Relaxed structures: Fd-3m MgCu2(111) on P63mc CdSe(10-10)

3 cells of MgCu2(111) on 2 of CdSe(10-10), with [11-2] along [1-21-3]; the film is strained by +1.8% and −4.2% in the plane and +1.0% along its normal. The learned potential PET-MAD placed the film on the substrate, for up to three pairs of terminations. DFT then relaxed up to 6 Å on each side of the interface, with the rest of the substrate held and the rest of the film rigid, and the same atoms of each slab alone.

The interface (24 Cd, 36 Cu, 18 Mg and 24 Se atoms), relaxed in r2SCAN+rVV10:
102
Lattice="4.3285 7.0487 0 -4.3285 7.0487 0 0 0 46.08" pbc="T T F"
Se -2.165 4.154 6.662
Se 2.163 4.154 6.662
Cd -2.161 6.536 7.498
Cd 2.167 6.535 7.498
Cd 0 3.524 8.01
Cd 0 10.572 8.01
Se 0.001 0.805 8.13
Se 0.001 7.853 8.13
Se -0.001 4.354 10.564
Cd 0.001 7.003 10.649
Se -0.001 11.402 10.564
Cd 0.001 14.052 10.649
Se -2.164 7.919 11.841
Se 2.164 7.919 11.841
Cd -2.164 10.571 11.841
Cd 2.164 10.571 11.841
Se -2.164 4.394 14.34
Se 2.164 4.394 14.34
Cd -2.164 7.047 14.34
Cd 2.164 7.047 14.34
Se 0 0.87 15.59
Cd 0 3.523 15.59
Se 0 7.919 15.59
Cd 0 10.571 15.59
Se 0 4.394 18.089
Cd 0 7.047 18.089
Se 0 11.443 18.089
Cd 0 14.096 18.089
Se -2.164 7.919 19.339
Se 2.164 7.919 19.339
Cd -2.164 10.571 19.339
Cd 2.164 10.571 19.339
Se -2.164 4.394 21.838
Se 2.164 4.394 21.838
Cd -2.164 7.047 21.838
Cd 2.164 7.047 21.838
Cd 0.01 10.513 22.997
Se 0.003 0.874 23.084
Cd 0.003 3.52 23.072
Se 0.011 7.883 23.096
Se -0.162 11.457 25.448
Se -0.2 4.326 25.567
Cd 0.033 6.94 25.572
Cd -4.307 7.036 25.574
Cd 2.019 3.651 26.798
Se -2.108 7.853 26.833
Se 2.186 8.009 26.87
Cd 1.825 10.882 27.054
Cu 2.973 6.867 28.938
Cu -1.427 9.24 28.937
Cu -1.419 6.865 28.951
Cu 0.791 8.045 28.966
Cu 2.952 9.248 29.016
Cu 0.82 12.668 28.99
Cu 0.804 3.413 29.117
Cu -1.386 11.564 29.107
Cu -1.35 4.565 29.221
Mg 0.796 5.74 30.416
Mg -3.538 8.034 30.387
Mg 0.778 10.387 30.387
Cu -0.606 8.064 30.936
Cu -0.599 3.27 31.047
Cu -0.625 12.82 30.966
Mg -2.038 5.733 31.53
Mg 2.281 8.054 31.511
Mg -2.034 10.386 31.524
Cu -2.014 3.352 33.014
Cu 0.156 4.528 32.997
Cu 2.317 5.705 33
Cu -4.176 6.881 33.021
Cu 0.15 6.881 33.007
Cu -1.999 8.055 33.001
Cu 0.15 9.229 33.009
Cu 0.155 11.579 32.959
Cu 0.157 2.172 33.057
Mg -2.009 5.702 34.547
Mg 2.319 8.052 34.547
Mg -2.009 10.401 34.547
Cu 0.904 5.702 35.036
Cu -3.425 8.052 35.036
Cu 0.904 10.401 35.036
Mg -0.523 3.35 35.521
Mg -0.523 8.05 35.521
Mg -0.523 12.749 35.521
Cu -0.522 1.001 37.039
Cu -2.688 4.529 37.044
Cu 1.642 4.526 37.042
Cu -0.522 5.7 37.039
Cu -2.687 6.875 37.042
Cu 1.64 6.878 37.044
Cu -2.688 9.228 37.044
Cu 1.642 9.225 37.042
Cu -0.522 10.399 37.039
Mg -0.529 3.35 38.524
Mg -0.529 8.05 38.524
Mg -0.529 12.749 38.524
Cu -1.935 5.704 39.049
Cu 2.393 8.054 39.049
Cu -1.935 10.403 39.049
Mg 0.96 5.702 39.505
Mg -3.369 8.051 39.505
Mg 0.96 10.401 39.505

The strained slab of Fd-3m MgCu2(111) alone (36 Cu and 18 Mg atoms), relaxed in r2SCAN+rVV10:
54
Lattice="4.3285 7.0487 0 -4.3285 7.0487 0 0 0 24" pbc="T T F"
Cu 0.823 3.349 6.752
Cu -1.376 4.534 6.786
Cu -1.376 6.862 6.785
Cu 2.952 6.884 6.786
Cu 0.823 8.047 6.752
Cu -1.376 9.233 6.785
Cu 2.951 9.212 6.785
Cu -1.377 11.562 6.786
Cu 0.824 12.746 6.752
Mg 0.82 5.698 8.072
Mg -3.508 8.047 8.069
Mg 0.819 10.396 8.071
Cu -0.591 3.348 8.717
Cu -0.593 8.048 8.717
Cu -0.592 12.747 8.717
Mg -2.031 5.698 9.225
Mg 2.299 8.047 9.225
Mg -2.03 10.396 9.225
Cu 0.168 2.171 10.709
Cu -1.997 3.348 10.717
Cu 0.168 4.525 10.709
Cu 2.331 5.698 10.717
Cu -4.16 6.875 10.709
Cu 0.169 6.87 10.708
Cu -1.997 8.047 10.718
Cu 0.168 9.224 10.709
Cu 0.168 11.569 10.708
Mg -2.008 5.698 12.242
Mg 2.321 8.047 12.242
Mg -2.008 10.397 12.242
Cu 0.905 5.698 12.731
Cu -3.423 8.048 12.731
Cu 0.905 10.397 12.731
Mg -0.521 3.346 13.216
Mg -0.521 8.046 13.216
Mg -0.521 12.745 13.216
Cu -0.52 0.997 14.735
Cu -2.687 4.525 14.739
Cu 1.643 4.521 14.737
Cu -0.52 5.696 14.735
Cu -2.685 6.871 14.737
Cu 1.641 6.874 14.739
Cu -2.687 9.224 14.739
Cu 1.643 9.221 14.737
Cu -0.52 10.395 14.735
Mg -0.528 3.346 16.22
Mg -0.528 8.045 16.22
Mg -0.528 12.745 16.22
Cu -1.934 5.7 16.744
Cu 2.395 8.05 16.744
Cu -1.934 10.399 16.744
Mg 0.961 5.698 17.2
Mg -3.367 8.047 17.2
Mg 0.961 10.397 17.2

The interface (24 Cd, 36 Cu, 18 Mg and 24 Se atoms), relaxed in r2SCAN+rVV10:
102
Lattice="4.3285 7.0487 0 -4.3285 7.0487 0 0 0 46.08" pbc="T T F"
Se -2.165 4.154 6.811
Se 2.163 4.154 6.811
Cd -2.161 6.536 7.648
Cd 2.167 6.535 7.648
Cd 0 3.524 8.159
Cd 0 10.572 8.159
Se 0.001 0.805 8.279
Se 0.001 7.853 8.279
Se -0.001 4.354 10.713
Se -0.001 11.402 10.713
Cd 0.001 7.003 10.798
Cd 0.001 14.052 10.798
Se -2.164 7.919 11.991
Se 2.164 7.919 11.991
Cd -2.164 10.571 11.991
Cd 2.164 10.571 11.991
Se -2.164 4.394 14.49
Se 2.164 4.394 14.49
Cd -2.164 7.047 14.49
Cd 2.164 7.047 14.49
Se 0 0.87 15.739
Cd 0 3.523 15.739
Se 0 7.919 15.739
Cd 0 10.571 15.739
Se 0 4.394 18.238
Cd 0 7.047 18.238
Se 0 11.443 18.238
Cd 0 14.096 18.238
Se -2.164 7.919 19.488
Se 2.164 7.919 19.488
Cd -2.164 10.571 19.488
Cd 2.164 10.571 19.488
Se -2.164 4.394 21.987
Se 2.164 4.394 21.987
Cd -2.164 7.047 21.987
Cd 2.164 7.047 21.987
Se 0.001 0.911 23.195
Cd -0.001 3.564 23.237
Cd 0.008 10.486 23.151
Se 0.007 7.85 23.285
Se -0.051 11.372 25.607
Cd -0.022 14.024 25.609
Se -0.083 4.341 25.754
Cd 0.023 6.978 25.803
Cd 2.139 3.657 27.117
Se -2.201 7.821 27.099
Se 2.234 7.838 27.193
Cd 1.994 10.827 27.207
Mg -0.07 4.571 28.924
Mg -0.11 13.915 28.868
Mg -0.132 9.326 28.962
Cu -1.542 6.899 29.277
Cu 2.733 9.343 29.281
Cu 2.745 4.526 29.423
Mg 1.346 2.236 29.94
Mg 1.373 6.917 29.901
Mg 1.364 11.617 29.993
Cu -0.802 5.762 31.321
Cu 3.532 5.757 31.342
Cu -0.808 8.112 31.331
Cu 3.536 8.108 31.286
Cu -0.791 3.386 31.375
Cu 1.362 4.586 31.443
Cu -2.968 6.929 31.353
Cu 1.365 9.242 31.396
Cu -0.789 10.454 31.462
Mg 1.379 6.917 32.91
Mg -2.961 9.257 32.92
Mg 1.371 11.617 32.929
Cu -0.096 4.576 33.391
Cu -0.045 9.248 33.423
Cu -0.068 13.963 33.381
Mg -1.489 6.923 33.879
Mg 2.841 9.252 33.882
Mg -1.479 11.615 33.894
Cu 0.668 3.388 35.434
Cu -1.492 4.561 35.432
Cu 0.668 5.735 35.434
Cu 2.837 6.91 35.432
Cu -3.661 8.085 35.434
Cu 0.668 8.087 35.434
Cu -1.492 9.26 35.432
Cu 0.668 10.434 35.434
Cu 0.668 12.786 35.434
Mg -1.48 6.909 36.909
Mg 2.848 9.259 36.909
Mg -1.48 11.608 36.909
Cu 1.415 6.911 37.42
Cu -2.914 9.261 37.42
Cu 1.415 11.61 37.42
Mg 0 4.561 38.042
Mg 0 9.26 38.042
Mg 0 13.959 38.042
Cu -0.012 2.21 39.365
Cu -2.141 5.749 39.35
Cu 2.189 5.727 39.351
Cu -0.012 6.909 39.365
Cu -2.14 8.077 39.351
Cu 2.188 8.098 39.35
Cu -2.141 10.448 39.35
Cu 2.189 10.426 39.351
Cu -0.012 11.609 39.365

The strained slab of Fd-3m MgCu2(111) alone (36 Cu and 18 Mg atoms), relaxed in r2SCAN+rVV10:
54
Lattice="4.3285 7.0487 0 -4.3285 7.0487 0 0 0 24" pbc="T T F"
Mg -0.117 4.555 6.696
Mg 4.211 6.905 6.696
Mg -0.117 9.254 6.696
Cu 2.788 4.555 7.206
Cu -1.54 6.904 7.206
Cu 2.788 9.254 7.206
Mg 1.37 6.904 7.714
Mg -2.958 9.254 7.714
Mg 1.37 11.604 7.714
Cu -0.791 3.381 9.232
Cu 1.371 4.555 9.225
Cu -0.791 5.729 9.232
Cu -2.957 6.904 9.225
Cu -0.791 8.08 9.232
Cu 3.537 8.079 9.232
Cu 1.371 9.254 9.226
Cu -0.791 10.428 9.232
Cu -0.791 12.779 9.232
Mg 1.383 6.905 10.744
Mg -2.945 9.254 10.744
Mg 1.383 11.604 10.744
Cu -0.044 4.555 11.248
Cu -0.044 9.254 11.248
Cu -0.044 13.953 11.248
Mg -1.482 6.905 11.734
Mg 2.847 9.254 11.734
Mg -1.482 11.604 11.734
Cu 0.689 3.383 13.267
Cu -1.471 4.556 13.265
Cu 0.689 5.73 13.267
Cu 2.858 6.905 13.265
Cu -3.639 8.08 13.267
Cu 0.689 8.082 13.267
Cu -1.471 9.255 13.265
Cu 0.689 10.429 13.267
Cu 0.689 12.781 13.267
Mg -1.459 6.904 14.742
Mg 2.869 9.254 14.742
Mg -1.459 11.603 14.742
Cu 1.436 6.906 15.254
Cu -2.893 9.256 15.254
Cu 1.436 11.605 15.254
Mg 0.021 4.555 15.875
Mg 0.021 9.255 15.875
Mg 0.022 13.954 15.875
Cu 0.009 2.205 17.198
Cu -2.12 5.743 17.183
Cu 2.21 5.722 17.184
Cu 0.009 6.904 17.198
Cu -2.119 8.072 17.184
Cu 2.209 8.093 17.183
Cu -2.12 10.442 17.183
Cu 2.21 10.421 17.184
Cu 0.009 11.603 17.198

The interface (24 Cd, 36 Cu, 18 Mg and 24 Se atoms), relaxed in r2SCAN+rVV10:
102
Lattice="4.3285 7.0487 0 -4.3285 7.0487 0 0 0 46.08" pbc="T T F"
Se -2.165 4.154 6.555
Se 2.163 4.154 6.555
Cd -2.161 6.536 7.392
Cd 2.167 6.535 7.392
Cd 0 3.524 7.904
Cd 0 10.572 7.904
Se 0.001 0.805 8.023
Se 0.001 7.853 8.023
Se -0.001 4.354 10.457
Cd 0.001 7.003 10.543
Se -0.001 11.402 10.457
Cd 0.001 14.052 10.543
Se -2.164 7.919 11.735
Se 2.164 7.919 11.735
Cd -2.164 10.571 11.735
Cd 2.164 10.571 11.735
Se -2.164 4.394 14.234
Se 2.164 4.394 14.234
Cd -2.164 7.047 14.234
Cd 2.164 7.047 14.234
Se 0 0.87 15.484
Cd 0 3.523 15.484
Se 0 7.919 15.484
Cd 0 10.571 15.484
Se 0 4.394 17.983
Cd 0 7.047 17.983
Se 0 11.443 17.983
Cd 0 14.096 17.983
Se -2.164 7.919 19.232
Se 2.164 7.919 19.232
Cd -2.164 10.571 19.232
Cd 2.164 10.571 19.232
Se -2.164 4.394 21.731
Se 2.164 4.394 21.731
Cd -2.164 7.047 21.731
Cd 2.164 7.047 21.731
Se 0.005 1.055 22.734
Cd 0.004 10.516 22.949
Se 0 7.872 22.989
Cd -0.002 3.687 23.072
Cd 0.062 0.254 25.152
Se -0.039 11.662 25.333
Cd 0.026 6.82 25.425
Se -0.029 4.21 25.676
Se 2.195 7.979 26.601
Se -2.135 7.851 26.735
Cd -1.807 10.755 27.135
Cd 1.699 10.813 27.147
Mg -0.237 13.536 28.143
Mg 0.024 8.354 28.244
Mg -0.045 3.985 28.333
Cu -0.09 10.951 29.391
Cu 2.091 5.092 29.527
Cu -2.262 5.077 29.562
Cu -2.293 7.431 29.612
Cu -2.268 9.784 29.637
Cu 2.07 9.791 29.63
Cu -0.07 1.607 29.803
Cu -0.056 6.232 29.806
Cu 2.063 7.413 29.779
Mg -0.088 8.658 31.145
Mg -0.073 13.294 31.091
Mg -0.068 3.932 31.233
Cu -1.44 10.993 31.635
Cu -1.571 6.254 31.66
Cu 2.783 8.686 31.708
Mg 1.421 6.28 32.195
Mg -2.917 8.63 32.173
Mg 1.38 10.989 32.188
Cu -0.75 2.767 33.703
Cu 1.421 3.938 33.676
Cu -0.751 5.121 33.681
Cu -2.93 6.295 33.692
Cu -0.761 7.465 33.664
Cu 3.572 7.466 33.678
Cu 1.4 8.639 33.713
Cu -0.748 9.813 33.677
Cu -0.746 12.169 33.672
Mg 1.403 6.29 35.195
Mg -2.926 8.639 35.195
Mg 1.403 10.989 35.195
Cu -0.021 3.943 35.717
Cu -0.021 8.642 35.717
Cu -0.021 13.341 35.717
Mg -1.446 6.29 36.195
Mg 2.883 8.64 36.195
Mg -1.446 10.989 36.195
Cu 0.714 2.77 37.714
Cu -1.447 3.946 37.709
Cu 0.717 5.119 37.709
Cu 2.881 6.295 37.709
Cu -3.612 7.468 37.709
Cu 0.714 7.469 37.714
Cu -1.447 8.645 37.709
Cu 0.717 9.818 37.709
Cu 0.714 12.168 37.714
Mg -1.413 6.291 39.181
Mg 2.915 8.641 39.181
Mg -1.413 10.99 39.181
Cu 1.458 6.291 39.649
Cu -2.87 8.641 39.649
Cu 1.458 10.99 39.649

The strained slab of Fd-3m MgCu2(111) alone (36 Cu and 18 Mg atoms), relaxed in r2SCAN+rVV10:
54
Lattice="4.3285 7.0487 0 -4.3285 7.0487 0 0 0 25.6" pbc="T T F"
Mg -0.083 3.945 7.133
Mg -0.083 8.644 7.133
Mg -0.083 13.343 7.133
Cu -2.247 5.111 8.432
Cu 2.082 5.129 8.431
Cu -2.247 7.478 8.431
Cu 2.082 7.461 8.432
Cu -2.247 9.81 8.432
Cu 2.082 9.828 8.431
Cu -0.055 1.595 8.466
Cu -0.055 6.295 8.466
Cu -0.055 10.994 8.466
Mg -0.07 3.945 10.016
Mg -0.07 8.644 10.016
Mg -0.07 13.343 10.016
Cu -1.495 6.295 10.466
Cu 2.833 8.644 10.466
Cu -1.495 10.994 10.466
Mg 1.401 6.294 10.988
Mg -2.927 8.644 10.988
Mg 1.401 10.993 10.988
Cu -0.758 2.77 12.493
Cu 1.409 3.945 12.492
Cu -0.758 5.12 12.492
Cu -2.92 6.294 12.492
Cu -0.758 7.469 12.493
Cu 3.571 7.47 12.492
Cu 1.409 8.644 12.492
Cu -0.758 9.82 12.492
Cu -0.758 12.168 12.493
Mg 1.403 6.294 13.989
Mg -2.926 8.644 13.989
Mg 1.403 10.993 13.989
Cu -0.021 3.947 14.512
Cu -0.021 8.646 14.512
Cu -0.021 13.345 14.512
Mg -1.446 6.294 14.989
Mg 2.883 8.644 14.989
Mg -1.446 10.994 14.989
Cu 0.714 2.774 16.508
Cu -1.447 3.95 16.503
Cu 0.717 5.123 16.503
Cu 2.881 6.299 16.503
Cu -3.612 7.472 16.503
Cu 0.714 7.473 16.508
Cu -1.447 8.649 16.503
Cu 0.717 9.822 16.503
Cu 0.714 12.173 16.508
Mg -1.413 6.295 17.975
Mg 2.915 8.645 17.975
Mg -1.413 10.994 17.975
Cu 1.458 6.295 18.443
Cu -2.87 8.645 18.443
Cu 1.458 10.994 18.443
